Relaxed structures from a DFT study of these cases:
- a layer of atomic O on the Al-terminated Al3Ti(110) surface; 10.0 O atoms/nm²
- subsurface interstitial O under the Al-terminated Al3Ti(110) surface
- inward diffusion of O at the Al-terminated Al3Ti(110) surface
- outward diffusion of O at the Al-terminated Al3Ti(110) surface
- the transition state for diffusion of O into the Al-terminated Al3Ti(110) surface

They can include metastable forms, forms that only their symmetry keeps from distorting, and reference structures, such as a clean host or a free molecule. Many lattices were held, and may come from another functional. Learned potentials proposed many of the starting structures, and made any amorphous part.

A slab (42 Al, 7 O and 12 Ti atoms), relaxed in rev-vdW-DF2 with the first 18 atoms held:
61
Lattice="9.1961 0 0 -4.0263 7.6053 0 0 0 24.3" pbc="T T F"
Al 4.598 0 5.5
Al 6.992 1.268 5.5
Al 0.191 2.535 5.5
Al 2.585 3.803 5.5
Al 4.979 5.07 5.5
Al -1.823 6.338 5.5
Ti 0 0 6.854
Al 2.394 1.268 6.854
Ti 4.789 2.535 6.854
Al -2.013 3.803 6.854
Ti 0.381 5.07 6.854
Al 2.776 6.338 6.854
Al 4.598 0 8.209
Al 6.992 1.268 8.209
Al 0.191 2.535 8.209
Al 2.585 3.803 8.209
Al 4.979 5.07 8.209
Al -1.823 6.338 8.209
Ti 2.41 1.285 9.599
Al 4.803 2.529 9.577
Al 0.404 5.046 9.578
Ti 2.778 6.336 9.649
Al -4.008 7.592 9.566
Ti -2.01 3.816 9.656
Al 6.976 1.265 10.949
Al 0.212 2.5 10.947
Al 2.572 3.787 10.947
Al 4.939 5.036 10.924
Al -1.809 6.317 10.858
Al 0.573 7.604 10.953
Ti 4.78 2.504 12.304
Al 7.161 3.795 12.314
Ti 0.354 5.035 12.289
Ti 5.073 7.573 12.26
Al 2.397 1.241 12.373
Al 2.724 6.315 12.365
O -2.18 7.029 12.536
Al 0.25 2.527 13.647
Al 4.615 0.042 13.749
Al 7.01 1.293 13.702
Al 2.618 3.795 13.658
Al 4.99 5.021 13.677
Al -1.791 6.408 14.251
Ti -1.958 3.821 14.958
Al 0.552 5.091 14.984
Al -0.002 0.234 15.089
Al 4.877 2.576 15.15
Ti 2.827 6.451 15.167
Ti 2.42 1.521 15.259
Al 2.837 3.998 16.325
Al 5.041 5.371 16.315
Al 4.502 0.003 16.457
O -0.294 4.202 16.458
Al 6.973 1.469 16.651
Al 0.229 2.486 16.819
O 2.206 7.494 16.848
O 1.978 2.553 16.983
Al -1.347 5.549 17.11
O 6.312 4.863 17.387
O -0.544 6.927 17.682
O 8.181 1.868 17.821

A slab (42 Al, 7 O and 12 Ti atoms), relaxed in rev-vdW-DF2 with the first 18 atoms held:
61
Lattice="9.1961 0 0 -4.0263 7.6053 0 0 0 24.3" pbc="T T F"
Al 4.598 0 5.5
Al 6.992 1.268 5.5
Al 0.191 2.535 5.5
Al 2.585 3.803 5.5
Al 4.979 5.07 5.5
Al -1.823 6.338 5.5
Ti 0 0 6.854
Al 2.394 1.268 6.854
Ti 4.789 2.535 6.854
Al -2.013 3.803 6.854
Ti 0.381 5.07 6.854
Al 2.776 6.338 6.854
Al 4.598 0 8.209
Al 6.992 1.268 8.209
Al 0.191 2.535 8.209
Al 2.585 3.803 8.209
Al 4.979 5.07 8.209
Al -1.823 6.338 8.209
Al 4.79 2.528 9.541
Al 9.192 0.004 9.562
Ti 2.402 1.271 9.645
Ti 7.169 3.805 9.642
Al 0.37 5.071 9.57
Ti 2.772 6.323 9.62
Al 6.999 1.242 10.9
Al 0.178 2.548 10.95
Al 2.567 3.801 10.922
Al 4.971 5.078 10.938
Al -1.826 6.381 10.948
Al 4.604 0.004 10.955
Ti 4.775 2.514 12.223
Ti -0.019 0.055 12.252
Al 2.406 1.255 12.346
Al -2.055 3.951 12.291
Ti 0.357 5.064 12.271
Al 2.743 6.357 12.3
O 6.307 2.797 13.623
Al 2.665 3.806 13.614
Al 4.944 5.263 13.644
Al 7.155 1.116 13.706
Al 0.289 2.535 13.668
Al 0.579 7.592 13.721
Al -1.819 6.379 13.786
Al 0.573 5.098 14.916
Al 0.086 0.101 15.039
Ti 2.472 1.419 15.118
Ti -2.007 3.887 15.135
Ti 2.795 6.465 15.132
Al 4.897 2.558 15.234
Al 4.998 5.228 16.245
Al 2.824 3.958 16.282
O -0.228 4.235 16.41
Al 4.45 0.016 16.539
Al 7.025 1.361 16.552
Al 0.272 2.418 16.607
O 1.997 2.508 16.902
O 2.173 7.444 16.852
O 6.52 4.815 17.039
Al -1.129 5.417 17.407
O -0.972 1.898 17.681
O -0.427 6.859 17.878

A slab (42 Al, 7 O and 12 Ti atoms), relaxed in rev-vdW-DF2 with the first 18 atoms held:
61
Lattice="9.1961 0 0 -4.0263 7.6053 0 0 0 24.3" pbc="T T F"
Al 4.598 0 5.5
Al 6.992 1.268 5.5
Al 0.191 2.535 5.5
Al 2.585 3.803 5.5
Al 4.979 5.07 5.5
Al -1.823 6.338 5.5
Ti 0 0 6.854
Al 2.394 1.268 6.854
Ti 4.789 2.535 6.854
Al -2.013 3.803 6.854
Ti 0.381 5.07 6.854
Al 2.776 6.338 6.854
Al 4.598 0 8.209
Al 6.992 1.268 8.209
Al 0.191 2.535 8.209
Al 2.585 3.803 8.209
Al 4.979 5.07 8.209
Al -1.823 6.338 8.209
Al 4.797 2.489 9.559
Ti -2.015 3.83 9.648
Al 0.398 5.082 9.569
Ti 2.79 6.348 9.649
Al -4.01 7.586 9.569
Ti 2.383 1.248 9.663
Al 4.938 4.979 10.824
Al 6.982 1.298 10.938
Al 0.205 2.572 10.907
Al 2.573 3.805 10.926
Al 4.585 0.013 10.964
Al -1.817 6.316 11
Ti -0.011 0.112 12.243
Ti 4.855 2.592 12.279
Al -1.915 3.751 12.327
Ti 0.439 5.11 12.281
Al 2.828 6.371 12.339
Al 2.453 1.384 12.356
O -2.783 6.289 12.749
Al 0.286 2.598 13.647
Al 2.681 3.871 13.626
Al 5.146 5.035 13.596
Al 4.63 0.087 13.667
Al 7.053 1.32 13.72
Al -1.649 6.461 14.24
Al 0.609 5.086 14.989
Al 0.026 0.311 15.082
Ti 2.466 1.535 15.145
Al 4.936 2.559 15.135
Ti -1.935 3.831 15.065
Ti 2.881 6.47 15.107
Al 5.113 5.389 16.19
Al 2.921 4.011 16.285
Al 4.517 0.04 16.441
O -0.187 4.203 16.496
Al 7.072 1.409 16.619
Al 0.324 2.482 16.815
O 2.216 7.482 16.813
O 2.071 2.563 16.93
Al -1.218 5.581 17.093
O 6.454 4.803 17.152
O -0.498 6.981 17.714
O -0.918 1.818 17.795

A slab (42 Al, 7 O and 12 Ti atoms), relaxed in rev-vdW-DF2 with the first 18 atoms held:
61
Lattice="9.1961 0 0 -4.0263 7.6053 0 0 0 24.3" pbc="T T F"
Al 4.598 0 5.5
Al 6.992 1.268 5.5
Al 0.191 2.535 5.5
Al 2.585 3.803 5.5
Al 4.979 5.07 5.5
Al -1.823 6.338 5.5
Ti 0 0 6.854
Al 2.394 1.268 6.854
Ti 4.789 2.535 6.854
Al -2.013 3.803 6.854
Ti 0.381 5.07 6.854
Al 2.776 6.338 6.854
Al 4.598 0 8.209
Al 6.992 1.268 8.209
Al 0.191 2.535 8.209
Al 2.585 3.803 8.209
Al 4.979 5.07 8.209
Al -1.823 6.338 8.209
Al 5.17 7.596 9.54
Ti 2.395 1.256 9.648
Al 4.792 2.525 9.573
Ti -2.012 3.805 9.624
Al 0.379 5.077 9.571
Ti 2.774 6.335 9.628
Al 6.987 1.265 10.937
Al 0.197 2.527 10.903
Al 2.579 3.799 10.93
Al 4.973 5.073 10.914
Al -1.824 6.345 10.981
Al 0.574 7.603 10.951
Ti 5.159 7.599 12.191
Ti 4.804 2.534 12.286
Al 7.164 3.829 12.289
Ti 0.356 5.052 12.284
Al 2.758 6.341 12.33
Al 2.397 1.265 12.358
Al 7.008 1.311 13.648
Al 0.209 2.524 13.598
Al 2.626 3.813 13.607
Al 5.024 5.068 13.596
Al 4.597 0.05 13.693
Al -1.803 6.383 13.878
Al -0.003 0.02 14.854
Al 0.552 5.122 14.936
Ti -2.024 3.857 14.957
Ti 2.497 1.518 15.113
Al 4.893 2.598 15.114
Ti 2.802 6.465 15.14
O 0.491 1.714 15.395
Al 5.035 5.376 16.248
Al 2.882 4.01 16.289
Al 4.499 0.083 16.441
O -0.288 4.223 16.384
Al 6.975 1.544 16.652
O 2.218 7.553 16.794
Al 0.337 2.605 16.98
Al -1.314 5.619 17.004
O 2.079 2.667 17.099
O 6.394 4.803 17.185
O -0.512 6.947 17.672
O -0.966 1.867 17.792

A slab (42 Al, 7 O and 12 Ti atoms), relaxed in rev-vdW-DF2 with the first 18 atoms held:
61
Lattice="9.1961 0 0 -4.0263 7.6053 0 0 0 24.3" pbc="T T F"
Al 4.598 0 5.5
Al 6.992 1.268 5.5
Al 0.191 2.535 5.5
Al 2.585 3.803 5.5
Al 4.979 5.07 5.5
Al -1.823 6.338 5.5
Ti 0 0 6.854
Al 2.394 1.268 6.854
Ti 4.789 2.535 6.854
Al -2.013 3.803 6.854
Ti 0.381 5.07 6.854
Al 2.776 6.338 6.854
Al 4.598 0 8.209
Al 6.992 1.268 8.209
Al 0.191 2.535 8.209
Al 2.585 3.803 8.209
Al 4.979 5.07 8.209
Al -1.823 6.338 8.209
Ti 2.397 1.265 9.633
Al 4.793 2.529 9.565
Ti -2.01 3.799 9.63
Al 0.381 5.069 9.552
Ti 2.774 6.334 9.626
Al -4.022 7.6 9.573
Al 4.595 0.012 10.945
Al 6.991 1.266 10.933
Al 0.2 2.532 10.949
Al 2.585 3.799 10.913
Al 4.984 5.075 10.942
Al -1.818 6.339 10.947
Ti 0.376 5.074 12.215
Ti 0.015 0.011 12.277
Al 2.4 1.27 12.34
Ti 4.792 2.538 12.259
Al -2.006 3.798 12.315
Al 2.785 6.344 12.306
Al 2.594 3.8 13.585
Al 4.59 0.024 13.699
Al 6.993 1.289 13.657
Al 0.192 2.525 13.702
Al 4.983 5.08 13.671
Al -1.811 6.325 13.66
Al 0.532 5.154 14.872
Al 0.017 0.081 15.02
Al 4.812 2.486 15.04
Ti 2.385 1.446 15.143
Ti 7.133 3.847 15.069
Ti 2.802 6.419 15.053
Al 2.835 3.979 16.219
O -0.404 4.513 16.319
Al 7.146 1.231 16.401
Al 4.958 5.496 16.427
Al 4.494 0.084 16.541
O -3.11 7.013 16.509
Al 0.126 2.79 16.652
O 1.857 2.599 16.83
O 2.177 7.429 16.828
O 6.401 4.55 16.872
Al -1.652 5.938 16.926
O 8.13 1.998 17.585
O -0.539 6.956 17.723

A slab (42 Al, 7 O and 12 Ti atoms), relaxed in rev-vdW-DF2 with the first 18 atoms held:
61
Lattice="9.1961 0 0 -4.0263 7.6053 0 0 0 24.3" pbc="T T F"
Al 4.598 0 5.5
Al 6.992 1.268 5.5
Al 0.191 2.535 5.5
Al 2.585 3.803 5.5
Al 4.979 5.07 5.5
Al -1.823 6.338 5.5
Ti 0 0 6.854
Al 2.394 1.268 6.854
Ti 4.789 2.535 6.854
Al -2.013 3.803 6.854
Ti 0.381 5.07 6.854
Al 2.776 6.338 6.854
Al 4.598 0 8.209
Al 6.992 1.268 8.209
Al 0.191 2.535 8.209
Al 2.585 3.803 8.209
Al 4.979 5.07 8.209
Al -1.823 6.338 8.209
Ti 2.396 1.263 9.641
Al 4.792 2.528 9.556
Ti -2.012 3.801 9.621
Al 0.378 5.074 9.551
Ti 2.773 6.332 9.622
Al -4.022 7.597 9.591
Al 4.599 0.008 10.931
Al 6.998 1.261 10.926
Al 0.195 2.529 10.944
Al 2.582 3.8 10.906
Al 4.979 5.078 10.942
Al -1.826 6.345 10.971
Ti 4.8 2.537 12.239
Ti 0.371 5.078 12.215
Al 2.396 1.264 12.333
Al -2.016 3.816 12.287
Al 2.789 6.343 12.3
Ti -4.013 7.6 12.366
Al 7.001 1.259 13.618
Al 2.582 3.819 13.578
Al 4.595 0.021 13.652
Al 0.204 2.52 13.657
Al 4.979 5.076 13.683
Al -1.84 6.353 13.751
Al 0.473 5.144 14.873
Al 4.782 2.526 14.976
Ti 7.138 3.819 14.996
Ti 2.742 6.393 15.033
Ti 2.423 1.442 15.082
Al 0.003 0.128 15.514
Al 2.787 3.967 16.223
Al 6.849 1.392 16.292
O -0.411 4.385 16.334
Al 0.226 2.705 16.371
Al 4.986 5.164 16.422
Al 0.433 7.542 16.435
O 1.91 2.519 16.813
O -3.275 6.686 16.808
O 2.18 7.425 16.754
O 6.46 4.273 16.946
O -0.724 1.381 16.971
Al -1.7 5.761 17.021
O -0.556 6.855 17.666

A slab (42 Al, 7 O and 12 Ti atoms), relaxed in rev-vdW-DF2 with the first 18 atoms held:
61
Lattice="9.1961 0 0 -4.0263 7.6053 0 0 0 24.3" pbc="T T F"
Al 4.598 0 5.5
Al 6.992 1.268 5.5
Al 0.191 2.535 5.5
Al 2.585 3.803 5.5
Al 4.979 5.07 5.5
Al -1.823 6.338 5.5
Ti 0 0 6.854
Al 2.394 1.268 6.854
Ti 4.789 2.535 6.854
Al -2.013 3.803 6.854
Ti 0.381 5.07 6.854
Al 2.776 6.338 6.854
Al 4.598 0 8.209
Al 6.992 1.268 8.209
Al 0.191 2.535 8.209
Al 2.585 3.803 8.209
Al 4.979 5.07 8.209
Al -1.823 6.338 8.209
Al 0.002 -0.001 9.573
Al 4.792 2.535 9.556
Ti -2.007 3.801 9.633
Al 0.383 5.063 9.556
Ti 2.773 6.334 9.617
Ti 2.396 1.265 9.652
Al 4.594 0.011 10.92
Al 6.993 1.267 10.927
Al 2.584 3.792 10.914
Al 4.984 5.073 10.938
Al 0.197 2.53 10.973
Al -1.821 6.34 10.957
Ti 4.807 2.538 12.233
Ti 0.375 5.069 12.225
Ti 0.005 0.005 12.274
Al -2.008 3.81 12.318
Al 2.78 6.335 12.28
Al 2.398 1.263 12.38
Al 4.611 0.018 13.621
Al 2.59 3.776 13.586
Al 6.997 1.28 13.666
Al 4.955 5.059 13.673
Al -1.828 6.33 13.698
Al 0.189 2.521 13.765
Al 0.5 5.138 14.879
Al 9.163 0.004 14.99
Al 4.816 2.467 14.986
Ti 2.761 6.361 14.988
Ti 7.134 3.861 15.063
Ti 2.405 1.338 15.277
Al 2.774 3.936 16.195
Al 4.679 0.021 16.264
Al 7.115 1.219 16.427
O -0.413 4.673 16.419
Al 4.829 5.431 16.516
Al -1.807 6.094 16.641
O -3.433 7.013 16.628
Al 0.058 2.926 16.722
O 6.368 4.595 16.806
O 1.773 2.616 16.874
O 2.236 7.371 16.938
O -0.868 7.504 17.063
O 8.056 2.073 17.58

A slab (42 Al, 7 O and 12 Ti atoms), relaxed in rev-vdW-DF2 with the first 18 atoms held:
61
Lattice="9.1961 0 0 -4.0263 7.6053 0 0 0 24.3" pbc="T T F"
Al 4.598 0 5.5
Al 6.992 1.268 5.5
Al 0.191 2.535 5.5
Al 2.585 3.803 5.5
Al 4.979 5.07 5.5
Al -1.823 6.338 5.5
Ti 0 0 6.854
Al 2.394 1.268 6.854
Ti 4.789 2.535 6.854
Al -2.013 3.803 6.854
Ti 0.381 5.07 6.854
Al 2.776 6.338 6.854
Al 4.598 0 8.209
Al 6.992 1.268 8.209
Al 0.191 2.535 8.209
Al 2.585 3.803 8.209
Al 4.979 5.07 8.209
Al -1.823 6.338 8.209
Al 0.377 5.077 9.521
Al 9.193 0.003 9.565
Ti 2.405 1.256 9.629
Al 4.799 2.533 9.58
Ti 2.765 6.334 9.63
Ti -2.005 3.819 9.666
Al 4.607 0.01 10.933
Al 0.208 2.514 10.883
Al 2.583 3.792 10.924
Al 4.949 5.098 10.911
Al 6.989 1.289 10.96
Al -1.827 6.354 10.994
Ti 0.409 5.085 12.153
Ti 9.165 0.035 12.267
Al 2.426 1.246 12.315
Ti 4.808 2.548 12.302
Al 7.105 3.929 12.336
Al 2.759 6.358 12.32
Al 0.281 2.346 13.592
Al 2.597 3.793 13.61
Al 4.946 5.085 13.628
Al 6.903 1.217 13.698
O -0.658 3.963 13.725
Al 0.483 7.574 13.675
Al -1.984 6.503 13.964
Al 0.438 5.06 14.911
Al 9.043 0.151 15.061
Ti 2.263 1.449 15.112
Al 4.69 2.519 15.119
Ti 6.943 3.798 15.112
Ti 2.655 6.394 15.107
Al 2.666 3.917 16.283
Al 4.799 5.254 16.263
Al 4.362 0.068 16.436
O -0.405 4.189 16.351
Al 6.874 1.356 16.562
Al 0.11 2.439 16.725
O 2.046 7.417 16.823
O 1.842 2.485 16.945
Al -1.41 5.616 16.934
O 6.306 4.745 17.009
O -0.701 6.973 17.645
O 8.053 1.838 17.731

A slab (42 Al, 7 O and 12 Ti atoms), relaxed in rev-vdW-DF2 with the first 18 atoms held:
61
Lattice="9.1961 0 0 -4.0263 7.6053 0 0 0 24.3" pbc="T T F"
Al 4.598 0 5.5
Al 6.992 1.268 5.5
Al 0.191 2.535 5.5
Al 2.585 3.803 5.5
Al 4.979 5.07 5.5
Al -1.823 6.338 5.5
Ti 0 0 6.854
Al 2.394 1.268 6.854
Ti 4.789 2.535 6.854
Al -2.013 3.803 6.854
Ti 0.381 5.07 6.854
Al 2.776 6.338 6.854
Al 4.598 0 8.209
Al 6.992 1.268 8.209
Al 0.191 2.535 8.209
Al 2.585 3.803 8.209
Al 4.979 5.07 8.209
Al -1.823 6.338 8.209
Al 0.376 5.075 9.529
Al -0.002 0.003 9.565
Ti 2.405 1.259 9.616
Al 4.799 2.532 9.579
Ti 2.764 6.334 9.632
Ti -2.005 3.812 9.67
Al 4.605 0.006 10.939
Al 0.209 2.514 10.886
Al 2.579 3.795 10.924
Al 4.953 5.096 10.918
Al 6.985 1.288 10.961
Al -1.825 6.341 10.97
Ti 0.398 5.083 12.176
Ti 9.165 0.036 12.269
Al 2.423 1.261 12.288
Ti 4.8 2.536 12.297
Al 2.758 6.347 12.316
Al 7.11 3.883 12.353
Al 0.291 2.333 13.612
Al 2.605 3.776 13.616
Al 4.949 5.093 13.624
Al 6.902 1.2 13.705
O -0.695 3.924 13.714
Al 0.502 7.581 13.698
Al -1.964 6.495 13.753
Al 0.415 5.07 14.985
Al 9.077 0.102 15.072
Ti 2.3 1.406 15.07
Al 4.758 2.537 15.137
Ti 2.67 6.358 15.085
Ti 7.037 3.935 15.264
O -0.387 4.034 16.218
Al 2.629 3.898 16.281
Al 4.745 5.131 16.269
Al 4.457 0.013 16.441
Al 6.94 1.256 16.556
Al -2.132 6.662 16.59
Al 0.155 2.423 16.755
O 1.885 2.444 16.94
O 6.415 5.036 16.864
O 2.106 7.336 16.882
O -0.801 7.154 17.544
O 8.134 1.702 17.717
